Relaxed structures: R-3m Ti5Al2C3(0001) on Pm-3n Cr3Si(111)

4 cells of Ti5Al2C3(0001) on 1 of Cr3Si(111), with [2-1-10] along [10-1]; the film is strained by +3.2% and +3.2% in the plane and −1.6% along its normal. The learned potential PET-MAD placed the film on the substrate, for up to three pairs of terminations. DFT then relaxed up to 6 Å on each side of the interface, with the rest of the substrate held and the rest of the film rigid, and the same atoms of each slab alone.

The interface (8 Al, 12 C, 27 Cr, 9 Si and 20 Ti atoms), relaxed in r2SCAN+rVV10:
76
Lattice="6.3158 0 0 -3.1579 5.4696 0 0 0 40.32" pbc="T T F"
Cr 3.902 0.498 7.274
Cr 1.645 1.839 7.274
Cr 3.929 3.13 7.274
Si 0 3.646 7.742
Cr 1.58 0.12 8.311
Cr 5.423 1.306 8.312
Cr 2.475 4.045 8.316
Si 3.16 1.824 9.172
Cr 0.788 2.304 9.683
Cr -1.556 3.638 9.685
Cr 0.77 5 9.684
Si 0.001 0.002 10.301
Cr 2.367 0.433 10.974
Cr 4.759 1.834 10.972
Cr 2.35 3.205 10.973
Si 0.001 3.647 11.627
Cr 4.737 0 12.253
Cr 0.79 1.367 12.253
Cr -2.368 4.102 12.253
Si 3.158 1.824 12.887
Cr -0.788 2.271 13.533
Cr 1.588 3.653 13.534
Cr -0.798 5.018 13.535
Si -0.001 0.002 14.239
Cr 3.917 0.486 14.851
Cr 1.62 1.835 14.852
Cr 3.937 3.15 14.851
Si 0.001 3.647 15.398
Cr 1.652 0.014 16.122
Cr 5.479 1.425 16.125
Cr 2.345 4.031 16.121
Si 3.161 1.822 17.073
Cr 0.798 2.402 17.331
Cr -1.472 3.581 17.334
Cr 0.674 4.954 17.335
Si 3.158 5.468 17.795
Ti 1.633 0.87 19.518
Ti 4.746 0.977 19.518
Ti 3.097 3.621 19.52
Ti 0 3.646 19.621
C 3.158 1.822 20.627
C 0.018 1.815 20.654
C -1.595 4.545 20.655
C 1.577 4.577 20.655
Ti 3.164 0.005 21.893
Ti 1.582 2.727 21.893
Ti 4.729 2.736 21.893
Ti -3.157 5.469 21.876
C 1.581 0.912 23.19
C 4.737 0.909 23.19
C 0.002 3.645 23.192
C 3.161 3.644 23.189
Ti 0.001 1.823 24.229
Ti 3.159 1.823 24.229
Ti -1.578 4.557 24.229
Ti 1.58 4.557 24.229
Al -1.578 2.734 26.492
Al 1.58 2.734 26.492
Al -3.157 5.469 26.492
Al 0.001 5.469 26.492
Ti 0.002 1.822 28.709
Ti 3.16 1.822 28.709
Ti -1.577 4.557 28.709
Ti 1.581 4.557 28.709
C 1.58 0.911 29.832
C 4.738 0.911 29.832
C 0.002 3.646 29.832
C 3.159 3.646 29.832
Ti 0.001 0 30.968
Ti 3.159 0 30.968
Ti -1.577 2.734 30.968
Ti 1.58 2.734 30.968
Al 0.005 1.828 33.158
Al 3.163 1.828 33.158
Al -1.574 4.562 33.158
Al 1.584 4.562 33.158

The strained slab of R-3m Ti5Al2C3(0001) alone (8 Al, 12 C and 20 Ti atoms), relaxed in r2SCAN+rVV10:
40
Lattice="6.3158 0 0 -3.1579 5.4696 0 0 0 26.88" pbc="T T F"
Ti 1.586 0.908 6.653
Ti 4.744 0.908 6.653
Ti 0.007 3.643 6.653
Ti 3.165 3.643 6.653
C -1.571 2.731 7.615
C 1.587 2.731 7.615
C -3.15 5.466 7.615
C 0.008 5.466 7.615
Ti 0.008 1.82 8.944
Ti 3.166 1.82 8.944
Ti -1.571 4.554 8.944
Ti 1.587 4.554 8.944
C 1.587 0.908 10.207
C 4.745 0.908 10.207
C 0.008 3.643 10.207
C 3.166 3.643 10.207
Ti -1.571 2.731 11.247
Ti 1.587 2.731 11.247
Ti -3.15 5.466 11.247
Ti 0.008 5.466 11.247
Al 0.008 1.819 13.511
Al 3.166 1.819 13.511
Al -1.571 4.554 13.511
Al 1.587 4.554 13.511
Ti -1.571 2.73 15.728
Ti 1.587 2.73 15.728
Ti -3.15 5.464 15.728
Ti 0.008 5.464 15.728
C 1.588 0.908 16.851
C 4.746 0.908 16.851
C 0.009 3.642 16.851
C 3.167 3.642 16.851
Ti 0.009 1.819 17.986
Ti 3.166 1.819 17.986
Ti -1.57 4.554 17.986
Ti 1.587 4.554 17.986
Al -1.565 2.73 20.177
Al 1.593 2.73 20.177
Al -3.143 5.465 20.177
Al 0.014 5.465 20.177

The interface (8 Al, 12 C, 27 Cr, 9 Si and 20 Ti atoms), relaxed in r2SCAN+rVV10:
76
Lattice="6.3158 0 0 -3.1579 5.4696 0 0 0 40.32" pbc="T T F"
Si 3.155 5.469 7.06
Cr 3.946 0.476 7.837
Cr 1.601 1.816 7.836
Cr 3.93 3.178 7.835
Si -0.001 3.647 8.43
Cr 1.586 0.097 8.942
Cr 5.441 1.328 8.944
Cr 2.447 4.05 8.947
Si 3.159 1.825 9.734
Cr 0.795 2.3 10.324
Cr -1.565 3.633 10.326
Cr 0.769 5.009 10.324
Si 0.001 0.002 10.915
Cr 2.371 0.439 11.589
Cr 4.752 1.836 11.588
Cr 2.353 3.199 11.589
Si 0.001 3.648 12.252
Cr 0.78 1.358 12.892
Cr -2.371 4.115 12.891
Cr 1.593 5.466 12.894
Si 3.158 1.824 13.505
Cr -0.799 2.262 14.16
Cr 1.603 3.65 14.161
Cr -0.798 5.032 14.162
Si 0.003 0.001 14.884
Cr 3.932 0.482 15.48
Cr 1.614 1.825 15.483
Cr 3.934 3.161 15.482
Si 0.002 3.646 15.972
Cr -0.77 1.38 16.83
Cr 2.352 4.107 16.827
Cr -1.573 5.448 16.828
Si 3.159 1.82 17.621
Cr 0.857 2.415 17.825
Cr -1.493 3.519 17.824
Cr 0.641 5.001 17.826
Ti 3.081 3.647 19.75
Ti 1.62 0.843 19.751
Ti 4.779 0.978 19.75
Ti 0.003 3.647 19.941
C -3.155 5.469 20.822
C 3.187 0.026 20.891
C 1.591 2.698 20.889
C 4.703 2.745 20.889
Ti 0.006 1.803 22.139
Ti 3.16 1.822 22.12
Ti -1.596 4.564 22.139
Ti 1.597 4.572 22.14
C 1.575 0.911 23.419
C 4.742 0.908 23.419
C 0.001 3.646 23.426
C 3.161 3.651 23.419
Ti 0.002 0 24.463
Ti 3.16 0 24.463
Ti -1.577 2.734 24.463
Ti 1.581 2.734 24.463
Al 0.002 1.822 26.727
Al 3.16 1.822 26.727
Al -1.577 4.557 26.727
Al 1.581 4.557 26.727
Ti -1.577 2.733 28.944
Ti 1.581 2.733 28.944
Ti -3.155 5.468 28.944
Ti 0.002 5.468 28.944
C 1.582 0.911 30.067
C 4.74 0.911 30.067
C 0.003 3.646 30.067
C 3.161 3.646 30.067
Ti 0.003 1.822 31.202
Ti 3.161 1.822 31.202
Ti -1.576 4.557 31.202
Ti 1.582 4.557 31.202
Al -1.57 2.734 33.393
Al 1.588 2.734 33.393
Al -3.149 5.468 33.393
Al 0.009 5.468 33.393

The interface (8 Al, 12 C, 27 Cr, 9 Si and 20 Ti atoms), relaxed in r2SCAN+rVV10:
76
Lattice="6.3158 0 0 -3.1579 5.4696 0 0 0 40.32" pbc="T T F"
Si 3.155 5.469 7.181
Cr 3.946 0.476 7.957
Cr 1.601 1.816 7.957
Cr 3.93 3.178 7.956
Si -0.001 3.647 8.551
Cr 1.586 0.097 9.063
Cr 5.441 1.328 9.065
Cr 2.447 4.05 9.068
Si 3.159 1.825 9.855
Cr 0.795 2.3 10.445
Cr -1.565 3.633 10.447
Cr 0.769 5.009 10.445
Si 0.001 0.002 11.036
Cr 2.371 0.439 11.709
Cr 4.752 1.836 11.709
Cr 2.353 3.199 11.709
Si 0.001 3.648 12.373
Cr 0.777 1.356 13.013
Cr -2.373 4.119 13.012
Cr 1.594 5.467 13.015
Si 3.156 1.825 13.627
Cr -0.799 2.274 14.288
Cr 1.591 3.645 14.288
Cr -0.79 5.028 14.289
Si 0.002 0.002 15.002
Cr 3.929 0.466 15.579
Cr 1.598 1.836 15.583
Cr 3.947 3.171 15.582
Si -0.001 3.647 16.155
Cr -0.758 1.385 16.958
Cr 2.338 4.12 16.953
Cr -1.579 5.436 16.955
Si 3.158 1.823 17.557
Cr 0.862 2.338 18.008
Cr -1.567 3.557 18.01
Cr 0.705 5.048 18.01
Al 1.648 0.418 19.58
Al 5.128 1.223 19.586
Al 2.693 3.84 19.582
Al 0.001 3.65 19.974
Ti 3.2 0.016 21.934
Ti 1.573 2.697 21.934
Ti 4.711 2.765 21.936
Ti 0.006 0.003 21.951
C 3.162 1.826 23.044
C -0.01 1.829 23.053
C 1.587 4.549 23.052
C -1.567 4.57 23.053
Ti 1.583 0.911 24.179
Ti 4.743 0.918 24.179
Ti 0.003 3.65 24.178
Ti 3.157 3.65 24.179
Al 0.005 0.002 26.422
Al 3.163 0.002 26.422
Al -1.574 2.737 26.422
Al 1.584 2.737 26.422
Ti 1.583 0.913 28.685
Ti 4.741 0.913 28.685
Ti 0.005 3.648 28.685
Ti 3.163 3.648 28.685
C 0.005 1.825 29.725
C 3.163 1.825 29.725
C -1.574 4.56 29.725
C 1.584 4.56 29.725
Ti 0.003 0.002 30.973
Ti 3.161 0.002 30.973
Ti -1.576 2.737 30.973
Ti 1.582 2.737 30.973
C 1.584 0.914 32.308
C 4.742 0.914 32.308
C 0.005 3.648 32.308
C 3.163 3.648 32.308
Ti 0.003 1.826 33.228
Ti 3.161 1.826 33.228
Ti -1.575 4.56 33.228
Ti 1.582 4.56 33.228

The strained slab of R-3m Ti5Al2C3(0001) alone (8 Al, 12 C and 20 Ti atoms), relaxed in r2SCAN+rVV10:
40
Lattice="6.3158 0 0 -3.1579 5.4696 0 0 0 26.88" pbc="T T F"
Al 1.576 0.918 6.692
Al 4.734 0.918 6.692
Al -0.003 3.653 6.692
Al 3.155 3.653 6.692
Ti 0.001 0.004 8.871
Ti 3.159 0.004 8.871
Ti -1.578 2.739 8.871
Ti 1.58 2.739 8.871
C 0 1.828 10.012
C 3.157 1.828 10.012
C -1.579 4.563 10.012
C 1.579 4.563 10.012
Ti 1.578 0.917 11.12
Ti 4.736 0.917 11.12
Ti -0.001 3.651 11.12
Ti 3.157 3.651 11.12
Al -0.001 0.005 13.37
Al 3.157 0.005 13.37
Al -1.58 2.74 13.37
Al 1.578 2.74 13.37
Ti 1.578 0.916 15.633
Ti 4.736 0.916 15.633
Ti -0.001 3.651 15.633
Ti 3.157 3.651 15.633
C -0.001 1.827 16.673
C 3.157 1.827 16.673
C -1.58 4.562 16.673
C 1.578 4.562 16.673
Ti -0.003 0.004 17.921
Ti 3.155 0.004 17.921
Ti -1.582 2.739 17.921
Ti 1.576 2.739 17.921
C 1.578 0.916 19.256
C 4.736 0.916 19.256
C -0.001 3.651 19.256
C 3.157 3.651 19.256
Ti -0.002 1.828 20.176
Ti 3.156 1.828 20.176
Ti -1.581 4.563 20.176
Ti 1.577 4.563 20.176
